Relaxed structures from a DFT study of In(acac)3 adsorbed on α-cristobalite SiO2(101) with 4.9 single silanols per nm²

They can include metastable forms and reference structures, such as a clean host or a free molecule. Learned potentials proposed many of the starting structures, and made any amorphous part.

A slab (C15H37InO70Si32), relaxed in r2SCAN+rVV10 with the first 40 atoms held:
155
Lattice="12.8567 0 0 -2.0524 12.6918 0 0 0 32" pbc="T T F"
H 7.08 2.814 5
H 3.353 5.987 5
H -0.375 9.16 5
H 8.755 12.333 5
H 1.73 0.184 5.474
H 10.859 3.357 5.474
H 7.132 6.53 5.474
H 3.405 9.703 5.474
O 5.86 1.102 6.332
O 2.133 4.275 6.332
O 11.262 7.448 6.332
O 7.535 10.621 6.332
Si 6.589 2.542 6.355
Si 2.862 5.715 6.355
Si -0.866 8.888 6.355
Si 8.264 12.061 6.355
Si 2.254 0.294 6.843
O 9.267 0.518 6.773
Si 11.383 3.467 6.843
O 5.539 3.691 6.773
Si 7.656 6.64 6.843
O 1.812 6.864 6.773
Si 3.929 9.813 6.843
O 10.941 10.037 6.773
O 0 2.816 6.898
O 9.129 5.989 6.898
O 5.402 9.162 6.898
O 1.675 12.335 6.898
Si 5.232 0.017 7.345
O 2.383 1.84 7.29
Si 1.505 3.19 7.345
O 11.512 5.013 7.29
Si 10.634 6.363 7.345
O 7.785 8.186 7.29
Si 6.907 9.536 7.345
O 4.058 11.358 7.29
O 7.806 2.577 7.414
O 4.078 5.75 7.414
O 0.351 8.923 7.414
O 9.48 12.096 7.414
Si 5.375 4.894 7.843
Si 9.102 1.721 7.854
O 10.411 2.668 7.866
O 6.681 5.844 7.865
Si 1.652 8.065 7.851
O 2.953 9.022 7.863
Si 10.778 11.237 7.857
O -0.774 12.19 7.865
O 5.248 0.641 8.833
O 1.54 3.794 8.841
O 10.691 6.994 8.825
O 6.948 10.18 8.823
O 5.145 4.32 9.332
O 1.478 7.481 9.346
O 8.865 1.19 9.362
O 10.576 10.678 9.362
O 9.297 5.273 10.227
O 5.511 8.477 10.202
Si 4.598 0.398 10.287
O 0.107 2.139 10.306
Si 0.907 3.549 10.302
Si 10.049 6.707 10.271
Si 6.289 9.896 10.261
O 1.749 11.68 10.278
O 3.598 1.611 10.643
O -0.102 4.762 10.633
O 8.994 7.89 10.59
O 5.263 11.087 10.619
Si 5.7 4.512 10.836
Si 9.378 1.339 10.889
Si 1.969 7.691 10.876
Si 11.052 10.842 10.904
O 10.85 0.702 11.016
O 7.169 3.865 10.965
O 3.446 7.082 11.114
O -0.327 10.228 11.111
O 5.838 6.071 11.241
Si 4.996 7.445 11.347
O 2.074 9.258 11.251
O -1.713 12.392 11.35
O 5.776 0.393 11.398
Si 12.372 1.089 11.396
O 9.495 2.879 11.387
O 2.073 3.561 11.424
Si 8.683 4.284 11.356
O 11.208 6.748 11.396
O 7.447 9.884 11.391
Si 1.213 10.617 11.384
Si 8.759 9.002 11.741
O 8.358 0.52 11.846
Si 3.422 2.744 11.793
O 4.686 3.75 11.835
Si -0.323 5.885 11.779
O 0.933 6.91 11.833
O 10.026 10.005 11.842
Si 5.035 12.213 11.759
O 8.789 5.11 12.744
O 5.228 8.137 12.809
O 12.549 1.68 12.896
O 1.352 11.248 12.876
H 12.262 2.58 13.095
H 6.141 8.106 13.131
O 8.431 8.24 13.144
O -0.515 5.113 13.181
H 8.685 7.306 13.189
H 2.248 11.428 13.186
O 4.715 11.499 13.187
O 3.338 2.093 13.274
H 4.98 10.577 13.279
H 2.635 1.454 13.424
H -1.288 8.315 13.385
H 7.581 2.326 13.482
H 8.795 4.652 13.619
H 6.51 3.67 13.859
H 11.805 5.555 13.88
C 6.971 2.77 14.273
H 1.198 3.639 14.438
C -0.981 8.342 14.434
H 6.184 2.07 14.544
H -0.006 7.853 14.495
H -0.892 9.383 14.735
O 10.828 6.318 15.059
O 8.784 3.982 15.167
H 0.783 2.179 15.324
C 10.878 7.591 15.259
C 7.843 3.14 15.429
C 1.133 3.204 15.441
H 2.126 3.225 15.884
O 11.765 3.716 15.993
C 10.051 8.28 16.143
C 0.134 3.997 16.223
H 10.171 9.354 16.179
In 10.119 4.927 16.582
H 6.777 1.87 16.728
C 7.596 2.574 16.678
C 9.001 7.731 16.895
O 8.722 6.491 16.991
C 0.602 4.977 17.111
H 1.675 5.092 17.173
H 7.062 8.466 17.334
H 8.334 9.699 17.505
C 8.09 8.65 17.652
C 8.295 2.815 17.87
O 9.271 3.615 18.017
C -0.166 5.786 17.955
O 11.417 5.792 18.034
H 0.196 7.76 18.643
H 8.143 8.403 18.715
H 1.608 6.689 18.813
H 7.057 1.398 18.945
C 0.525 6.746 18.88
C 7.884 2.083 19.114
H 8.744 1.533 19.501
H 7.607 2.813 19.877
H 0.208 6.542 19.905

A slab (C15H37InO70Si32), relaxed in r2SCAN+rVV10 with the first 40 atoms held:
155
Lattice="12.8567 0 0 -2.0524 12.6918 0 0 0 32" pbc="T T F"
H 7.08 2.814 5
H 3.353 5.987 5
H -0.375 9.16 5
H 8.755 12.333 5
H 1.73 0.184 5.474
H 10.859 3.357 5.474
H 7.132 6.53 5.474
H 3.405 9.703 5.474
O 5.86 1.102 6.332
O 2.133 4.275 6.332
O 11.262 7.448 6.332
O 7.535 10.621 6.332
Si 6.589 2.542 6.355
Si 2.862 5.715 6.355
Si -0.866 8.888 6.355
Si 8.264 12.061 6.355
Si 2.254 0.294 6.843
O 9.267 0.518 6.773
Si 11.383 3.467 6.843
O 5.539 3.691 6.773
Si 7.656 6.64 6.843
O 1.812 6.864 6.773
Si 3.929 9.813 6.843
O 10.941 10.037 6.773
O 0 2.816 6.898
O 9.129 5.989 6.898
O 5.402 9.162 6.898
O 1.675 12.335 6.898
Si 5.232 0.017 7.345
O 2.383 1.84 7.29
Si 1.505 3.19 7.345
O 11.512 5.013 7.29
Si 10.634 6.363 7.345
O 7.785 8.186 7.29
Si 6.907 9.536 7.345
O 4.058 11.358 7.29
O 7.806 2.577 7.414
O 4.078 5.75 7.414
O 0.351 8.923 7.414
O 9.48 12.096 7.414
Si 9.103 1.721 7.844
O 10.409 2.671 7.866
Si 5.379 4.892 7.851
O 6.679 5.85 7.863
Si 1.649 8.064 7.857
O 2.954 9.018 7.865
Si 10.777 11.241 7.854
O -0.771 12.188 7.865
O 5.267 0.62 8.841
O 1.562 3.82 8.825
O 10.673 7.007 8.822
O 6.922 10.159 8.834
O 8.87 1.149 9.333
O 5.207 4.308 9.346
O 1.446 7.502 9.361
O 10.543 10.708 9.361
O 0.161 2.107 10.233
O 9.232 5.309 10.205
Si 4.632 0.384 10.303
Si 0.917 3.539 10.271
Si 10.012 6.726 10.261
O 5.469 8.518 10.287
Si 6.271 9.924 10.289
O 1.773 11.669 10.313
O 3.63 1.605 10.625
O -0.136 4.725 10.586
O 8.987 7.919 10.617
O 5.276 11.143 10.637
Si 9.424 1.344 10.837
Si 5.695 4.523 10.876
Si 1.922 7.67 10.901
Si 11.053 10.861 10.89
O 10.891 0.693 10.964
O -0.333 10.225 11.025
O 7.17 3.91 11.118
O 3.398 7.053 11.11
O 9.564 2.903 11.239
O 5.803 6.091 11.244
Si 8.719 4.275 11.349
O 2.017 9.223 11.338
O 5.797 0.396 11.425
Si 12.404 1.113 11.357
O 2.073 3.579 11.399
O 11.17 6.715 11.391
Si 4.936 7.447 11.387
O 7.449 9.918 11.399
Si 1.192 10.609 11.398
O -1.691 12.401 11.384
Si -0.373 5.835 11.739
O 8.41 0.585 11.838
Si 3.403 2.72 11.777
O 4.654 3.751 11.835
O 0.893 6.84 11.842
Si 8.759 9.044 11.758
O 10.031 10.041 11.845
Si 5.094 12.271 11.791
O 12.506 1.932 12.75
O 8.95 4.967 12.812
O 5.068 8.066 12.884
O 1.378 11.188 12.902
H 9.861 4.936 13.136
O -0.702 5.069 13.14
H 1.082 12.081 13.118
O 3.216 1.939 13.173
H -0.455 4.132 13.18
H 5.959 8.264 13.195
O 8.442 8.328 13.187
H 8.696 7.402 13.27
O 5.008 11.613 13.269
H 2.413 5.14 13.408
H 4.286 10.998 13.426
H 9.236 11.814 13.431
H 12.504 1.458 13.616
H 10.197 0.418 13.903
H 2.672 2.368 13.874
C 8.645 12.207 14.262
H 4.955 0.463 14.408
H 3.684 4.674 14.53
C 2.704 5.152 14.463
H 7.889 11.474 14.532
H 2.776 6.19 14.781
O 1.682 3.104 15.047
O 12.507 0.742 15.144
C 1.707 4.375 15.262
H 2.518 11.697 15.313
C 4.899 0.039 15.415
C 9.55 12.552 15.401
H 5.891 0.087 15.859
O 2.662 0.514 15.948
C 0.855 5.039 16.142
C 3.881 0.817 16.187
H 0.952 6.114 16.19
In 0.99 1.684 16.552
C 9.371 11.92 16.63
H 8.589 11.177 16.674
C -0.191 4.46 16.878
O -0.441 3.214 16.967
C 4.325 1.808 17.075
H 5.396 1.946 17.138
H 10.705 5.156 17.284
H -0.905 6.409 17.5
C 11.722 5.353 17.628
C 10.099 12.141 17.808
C 3.541 2.598 17.922
O 0.227 0.299 17.966
O 2.268 2.572 18.007
H 3.832 4.573 18.639
H 11.755 5.094 18.688
C 4.212 3.571 18.848
H 5.295 3.563 18.754
H 9.003 10.584 18.843
C 9.777 11.325 19.026
H 10.687 10.829 19.368
H 9.461 11.995 19.828
H 3.93 3.333 19.876

A slab (C15H37InO70Si32), relaxed in r2SCAN+rVV10 with the first 40 atoms held:
155
Lattice="12.8567 0 0 -2.0524 12.6918 0 0 0 32" pbc="T T F"
H 7.08 2.814 5
H 3.353 5.987 5
H -0.375 9.16 5
H 8.755 12.333 5
H 1.73 0.184 5.474
H 10.859 3.357 5.474
H 7.132 6.53 5.474
H 3.405 9.703 5.474
O 5.86 1.102 6.332
O 2.133 4.275 6.332
O 11.262 7.448 6.332
O 7.535 10.621 6.332
Si 6.589 2.542 6.355
Si 2.862 5.715 6.355
Si -0.866 8.888 6.355
Si 8.264 12.061 6.355
Si 2.254 0.294 6.843
O 9.267 0.518 6.773
Si 11.383 3.467 6.843
O 5.539 3.691 6.773
Si 7.656 6.64 6.843
O 1.812 6.864 6.773
Si 3.929 9.813 6.843
O 10.941 10.037 6.773
O 0 2.816 6.898
O 9.129 5.989 6.898
O 5.402 9.162 6.898
O 1.675 12.335 6.898
Si 5.232 0.017 7.345
O 2.383 1.84 7.29
Si 1.505 3.19 7.345
O 11.512 5.013 7.29
Si 10.634 6.363 7.345
O 7.785 8.186 7.29
Si 6.907 9.536 7.345
O 4.058 11.358 7.29
O 7.806 2.577 7.414
O 4.078 5.75 7.414
O 0.351 8.923 7.414
O 9.48 12.096 7.414
Si 5.377 4.893 7.848
Si 1.649 8.066 7.847
Si 10.782 11.238 7.849
Si 9.104 1.718 7.855
O 10.408 2.672 7.865
O 6.681 5.845 7.866
O 2.954 9.018 7.864
O -0.775 12.196 7.863
O 5.283 0.669 8.817
O 1.516 3.816 8.834
O 10.659 6.988 8.832
O 6.929 10.159 8.834
O 5.168 4.314 9.341
O 1.431 7.493 9.338
O 10.612 10.647 9.341
O 8.905 1.154 9.358
O 1.816 11.642 10.186
Si 4.625 0.38 10.254
O 0.081 2.166 10.287
Si 0.88 3.575 10.296
O 9.24 5.315 10.281
Si 10.035 6.729 10.293
O 5.551 8.461 10.284
Si 6.313 9.887 10.299
O 3.58 1.556 10.608
O -0.114 4.788 10.667
O 9.01 7.92 10.659
O 5.274 11.07 10.665
Si 1.983 7.679 10.847
Si 9.398 1.324 10.893
Si 5.679 4.475 10.865
Si -1.738 10.858 10.864
O 7.156 3.855 11.048
O 3.447 7.024 10.985
O 10.868 0.693 11.095
O -0.258 10.255 11.094
O 2.129 9.242 11.242
O -1.64 12.424 11.239
O 9.515 2.878 11.324
O 5.802 6.025 11.315
Si 1.29 10.619 11.334
O 5.78 0.392 11.385
Si 12.406 1.091 11.38
O 2.064 3.56 11.399
Si 8.686 4.26 11.382
O 11.205 6.748 11.403
Si 4.968 7.413 11.378
O 7.501 9.936 11.396
O 8.366 0.519 11.849
Si 3.372 2.683 11.754
O 4.653 3.671 11.824
Si -0.31 5.933 11.803
O 0.96 6.93 11.845
Si 8.816 9.067 11.785
O 10.092 10.066 11.823
Si 5.036 12.217 11.781
O 5.079 8.108 12.828
O 1.51 11.334 12.787
O 12.528 1.7 12.881
O 8.912 4.865 12.876
H 8.736 5.799 13.045
H 2.419 11.316 13.123
H 0.553 1.946 13.187
O 3.073 1.968 13.184
O 8.611 8.326 13.207
O 4.657 11.567 13.223
H 7.986 11.708 13.229
H 3.307 1.035 13.257
O -0.452 5.313 13.292
H 11.594 4.826 13.469
H 5.054 10.739 13.52
H 5.974 5.083 13.576
H 5.477 7.643 13.595
H 2.723 8.808 13.742
H 8.142 8.839 13.893
H 9.455 11.256 14.074
C 8.518 11.812 14.175
H 10.806 0.168 14.344
C 6.155 4.831 14.619
H 6.738 3.916 14.681
H 1.527 7.906 14.705
C 2.288 8.682 14.735
O 6.301 7.141 15.042
H 1.823 9.633 15.005
H 5.172 4.669 15.072
O 7.269 10.023 15.059
C 6.804 5.987 15.306
C 7.717 11.21 15.282
C 3.394 8.384 15.697
O 4.37 9.21 15.675
H 8.252 4.759 16.23
C 7.876 5.77 16.172
H 2.396 6.662 16.418
H 9.987 0.251 16.458
C 3.283 7.268 16.54
In 6.284 8.758 16.497
C 7.523 11.944 16.454
C 8.535 6.742 16.943
O 8.182 7.958 17.067
H 10.593 6.988 17.376
H 10.035 5.311 17.572
C 4.169 6.887 17.555
C 6.881 11.529 17.628
C 9.767 6.356 17.707
O 5.269 7.465 17.85
O 6.364 10.386 17.842
H 2.894 5.232 18.134
H 4.644 4.973 18.339
C 3.834 5.702 18.413
H 9.303 0.752 18.574
H 9.61 6.565 18.767
C 6.772 12.489 18.776
H 5.715 12.651 18.997
H 3.79 6.02 19.456
H 7.215 12.034 19.664

A slab (C15H37InO70Si32), relaxed in r2SCAN+rVV10 with the first 40 atoms held:
155
Lattice="12.8567 0 0 -2.0524 12.6918 0 0 0 32" pbc="T T F"
H 7.08 2.814 5
H 3.353 5.987 5
H -0.375 9.16 5
H 8.755 12.333 5
H 1.73 0.184 5.474
H 10.859 3.357 5.474
H 7.132 6.53 5.474
H 3.405 9.703 5.474
O 5.86 1.102 6.332
O 2.133 4.275 6.332
O 11.262 7.448 6.332
O 7.535 10.621 6.332
Si 6.589 2.542 6.355
Si 2.862 5.715 6.355
Si -0.866 8.888 6.355
Si 8.264 12.061 6.355
Si 2.254 0.294 6.843
O 9.267 0.518 6.773
Si 11.383 3.467 6.843
O 5.539 3.691 6.773
Si 7.656 6.64 6.843
O 1.812 6.864 6.773
Si 3.929 9.813 6.843
O 10.941 10.037 6.773
O 0 2.816 6.898
O 9.129 5.989 6.898
O 5.402 9.162 6.898
O 1.675 12.335 6.898
Si 5.232 0.017 7.345
O 2.383 1.84 7.29
Si 1.505 3.19 7.345
O 11.512 5.013 7.29
Si 10.634 6.363 7.345
O 7.785 8.186 7.29
Si 6.907 9.536 7.345
O 4.058 11.358 7.29
O 7.806 2.577 7.414
O 4.078 5.75 7.414
O 0.351 8.923 7.414
O 9.48 12.096 7.414
Si 9.103 1.72 7.847
Si 5.38 4.892 7.849
Si 10.778 11.239 7.848
O 10.409 2.671 7.865
O 6.68 5.85 7.864
Si 1.649 8.065 7.856
O 2.954 9.018 7.865
O -0.773 12.19 7.866
O 5.257 0.64 8.833
O 1.525 3.813 8.834
O 10.686 7.017 8.816
O 6.918 10.162 8.834
O 8.882 1.147 9.338
O 5.206 4.304 9.342
O 10.563 10.662 9.341
O 1.449 7.503 9.36
O 9.292 5.276 10.176
Si 4.643 0.368 10.296
O 0.174 2.094 10.283
Si 0.921 3.528 10.301
Si 10.035 6.713 10.253
O 5.505 8.489 10.283
Si 6.291 9.906 10.298
O 1.809 11.638 10.281
O 8.979 7.876 10.616
O 3.608 1.545 10.676
O -0.129 4.699 10.679
O 5.288 11.108 10.68
Si 9.444 1.321 10.844
Si 5.721 4.499 10.865
Si 1.946 7.66 10.894
Si 11.084 10.808 10.862
O 10.911 0.67 10.964
O -0.293 10.19 11.021
O 7.206 3.902 11.076
O 3.42 7.033 11.083
O 9.587 2.882 11.252
Si 8.754 4.263 11.326
O 5.813 6.061 11.261
O 2.058 9.209 11.344
O -1.653 12.352 11.329
O 5.819 0.392 11.4
Si 12.429 1.054 11.375
O 2.116 3.583 11.389
O 11.194 6.728 11.38
Si 4.957 7.425 11.38
O 7.479 9.895 11.396
Si 1.232 10.593 11.38
O 8.431 0.561 11.842
Si 3.42 2.705 11.79
O 4.707 3.69 11.823
Si -0.362 5.856 11.785
O 0.922 6.841 11.847
Si 8.781 9.011 11.755
O 10.068 9.99 11.821
Si 5.102 12.264 11.807
O 12.525 1.755 12.823
O 8.965 4.988 12.776
O 5.071 8.048 12.876
O 1.431 11.207 12.875
H 1.249 12.14 13.039
H 9.873 4.97 13.117
O 3.202 1.978 13.218
O -0.749 5.22 13.23
H 2.581 5.351 13.232
H 5.952 8.286 13.188
O 8.479 8.302 13.189
H 8.702 7.367 13.258
O 4.961 11.654 13.301
H -0.356 4.394 13.539
H 4.162 11.147 13.474
H 0.045 1.288 13.6
H -1.556 11.411 13.597
H 10.161 2.46 13.743
H 2.722 2.496 13.892
H 4.054 4.881 14.062
C 3.123 5.445 14.174
H 3.371 6.49 14.345
C -1.353 11.159 14.636
H 8.956 1.58 14.716
C 9.72 2.354 14.735
H -0.765 10.246 14.686
H 9.255 3.311 14.986
O 0.845 0.778 15.055
O 1.844 3.675 15.052
H 10.53 10.989 15.108
C 2.327 4.846 15.285
C -0.698 12.316 15.313
C 10.818 2.07 15.709
O 11.811 2.875 15.66
H 0.766 11.092 16.215
C 0.388 12.103 16.162
H 9.775 0.408 16.5
In 0.861 2.409 16.491
C 2.18 5.564 16.474
H 2.625 6.548 16.49
C 10.681 0.99 16.594
C 3.119 0.389 16.908
O 2.765 1.603 17.039
H 5.214 0.548 17.14
C 4.387 0.015 17.616
C 11.562 0.619 17.617
H 2.536 11.638 17.579
C 1.546 5.148 17.653
O 0.983 4.023 17.85
O -0.168 1.161 17.875
H 8.167 11.748 18.291
H 9.906 11.41 18.477
C 9.135 12.181 18.532
H 2.003 7.027 18.63
H 4.341 0.355 18.651
C 1.51 6.079 18.829
H 0.469 6.257 19.105
H 9.127 12.548 19.56
H 1.984 5.59 19.681

A slab (C15H37InO70Si32), relaxed in r2SCAN+rVV10 with the first 40 atoms held:
155
Lattice="12.8567 0 0 -2.0524 12.6918 0 0 0 32" pbc="T T F"
H 7.08 2.814 5
H 3.353 5.987 5
H -0.375 9.16 5
H 8.755 12.333 5
H 1.73 0.184 5.474
H 10.859 3.357 5.474
H 7.132 6.53 5.474
H 3.405 9.703 5.474
O 5.86 1.102 6.332
O 2.133 4.275 6.332
O 11.262 7.448 6.332
O 7.535 10.621 6.332
Si 6.589 2.542 6.355
Si 2.862 5.715 6.355
Si -0.866 8.888 6.355
Si 8.264 12.061 6.355
Si 2.254 0.294 6.843
O 9.267 0.518 6.773
Si 11.383 3.467 6.843
O 5.539 3.691 6.773
Si 7.656 6.64 6.843
O 1.812 6.864 6.773
Si 3.929 9.813 6.843
O 10.941 10.037 6.773
O 0 2.816 6.898
O 9.129 5.989 6.898
O 5.402 9.162 6.898
O 1.675 12.335 6.898
Si 5.232 0.017 7.345
O 2.383 1.84 7.29
Si 1.505 3.19 7.345
O 11.512 5.013 7.29
Si 10.634 6.363 7.345
O 7.785 8.186 7.29
Si 6.907 9.536 7.345
O 4.058 11.358 7.29
O 7.806 2.577 7.414
O 4.078 5.75 7.414
O 0.351 8.923 7.414
O 9.48 12.096 7.414
Si 1.648 8.067 7.85
Si 10.779 11.238 7.849
Si 9.106 1.717 7.856
O 10.407 2.675 7.864
Si 5.376 4.895 7.853
O 6.682 5.844 7.865
O 2.955 9.015 7.865
O -0.775 12.193 7.863
O 5.265 0.631 8.838
O 1.532 3.831 8.824
O 10.637 7.002 8.83
O 6.977 10.155 8.822
O 10.574 10.666 9.344
O 8.928 1.145 9.36
O 5.159 4.359 9.363
O 1.418 7.515 9.35
O 0.054 2.173 10.229
Si 6.275 9.944 10.249
Si 4.614 0.383 10.292
Si 0.856 3.58 10.261
O 9.201 5.356 10.277
Si 9.983 6.776 10.286
O 5.452 8.546 10.256
O 1.739 11.68 10.272
O 5.278 11.192 10.472
O 3.621 1.617 10.616
O -0.153 4.791 10.6
O 8.976 7.987 10.641
Si 9.384 1.356 10.9
Si 5.632 4.564 10.897
Si 1.916 7.705 10.877
Si 11.074 10.88 10.868
O 7.104 3.939 11.103
O 3.386 7.071 11.055
O -0.322 10.238 11.081
O 10.862 0.762 11.172
O -1.654 12.449 11.236
O 9.469 2.923 11.275
O 5.745 6.12 11.328
O 2.048 9.259 11.311
O 5.766 0.362 11.43
Si 12.417 1.128 11.372
O 2.011 3.572 11.393
Si 8.646 4.309 11.386
O 11.157 6.773 11.4
Si 4.91 7.503 11.377
O 7.415 9.947 11.396
Si 1.21 10.642 11.404
Si 5.057 12.196 11.727
Si 3.346 2.732 11.753
O 4.59 3.764 11.847
Si -0.381 5.909 11.752
O 0.884 6.913 11.842
Si 8.761 9.127 11.781
O 10.018 10.139 11.839
O 8.345 0.555 11.854
O -0.188 1.807 12.838
O 1.355 11.363 12.844
O 8.786 4.948 12.872
O 5.104 8.154 12.853
H 5.02 9.119 12.94
O 4.92 11.189 12.984
H 0.731 1.776 13.144
O 2.995 2.011 13.17
H 6.682 2.678 13.221
H -0.438 4.249 13.247
O -0.68 5.179 13.177
H 9.671 5.192 13.167
O 8.62 8.486 13.262
H 3.445 1.182 13.375
H 7.859 7.916 13.408
H 1.924 11.034 13.566
H 7.546 11.95 13.706
H 2.58 8.363 13.779
H 5.165 11.395 13.911
H 0.957 8.953 14.124
C 6.587 3.029 14.248
H 6.244 4.061 14.262
C 1.842 8.496 14.573
O 5.869 0.854 14.748
H 7.589 2.989 14.688
H 7.868 10.576 14.747
C 7.802 11.665 14.732
C 5.706 2.099 15.011
H 1.575 7.521 14.973
H 8.768 12.1 14.977
O 2.692 10.598 15.205
O 5.594 11.507 15.542
C 2.42 9.406 15.608
C 6.718 12.13 15.654
C 4.793 2.6 15.946
H 4.691 3.674 16.005
In 3.683 12.136 16.357
C 9.022 0.488 16.535
H 10.019 0.905 16.51
C 3.955 1.828 16.758
O 3.99 0.554 16.866
C 2.627 8.911 16.897
H 2.337 7.884 17.063
H 1.927 2.101 17.309
C 8.121 1.062 17.449
H 2.899 3.584 17.456
O 6.914 0.713 17.628
C 2.903 2.504 17.587
C 3.151 9.601 17.997
O 3.555 10.807 17.999
H 7.984 3.081 18.077
H 9.639 2.435 18.169
C 8.587 2.2 18.31
H 3.062 2.258 18.639
H 2.923 7.865 19.275
C 3.26 8.898 19.318
H 8.398 1.955 19.356
H 4.298 8.933 19.654
H 2.67 9.445 20.057

The free adsorbate (C15H21InO6), relaxed in r2SCAN+rVV10:
43
C15H21InO6
In -0.133 -0.175 -0.007
C 1.142 3.269 -2.47
C 0.34 2.486 -1.469
O 0.571 1.236 -1.461
C -0.575 3.164 -0.653
C -1.434 2.588 0.294
C -2.383 3.475 1.051
O -1.508 1.354 0.589
H 2.205 3.124 -2.263
H 0.91 4.331 -2.461
H 0.956 2.862 -3.466
H -0.645 4.234 -0.785
H -2.163 3.392 2.117
H -2.321 4.517 0.746
H -3.401 3.11 0.908
C -3.148 -2.341 -2.413
C -2.337 -1.95 -1.21
O -1.462 -1.053 -1.428
C -2.593 -2.578 0.015
C -1.929 -2.344 1.227
C -2.34 -3.124 2.445
O -0.983 -1.517 1.419
H -2.473 -2.697 -3.193
H -3.887 -3.108 -2.192
H -3.647 -1.454 -2.808
H -3.377 -3.321 0.026
H -3.143 -3.828 2.244
H -1.471 -3.659 2.832
H -2.652 -2.424 3.222
C 3.58 -2.314 -1.067
C 2.666 -1.394 -0.308
O 1.434 -1.504 -0.603
C 3.217 -0.519 0.638
C 2.512 0.374 1.457
C 3.271 1.196 2.461
O 1.255 0.567 1.451
H 3.496 -2.091 -2.133
H 4.619 -2.227 -0.758
H 3.241 -3.343 -0.932
H 4.289 -0.557 0.77
H 4.341 1.003 2.444
H 2.877 0.985 3.457
H 3.085 2.254 2.265
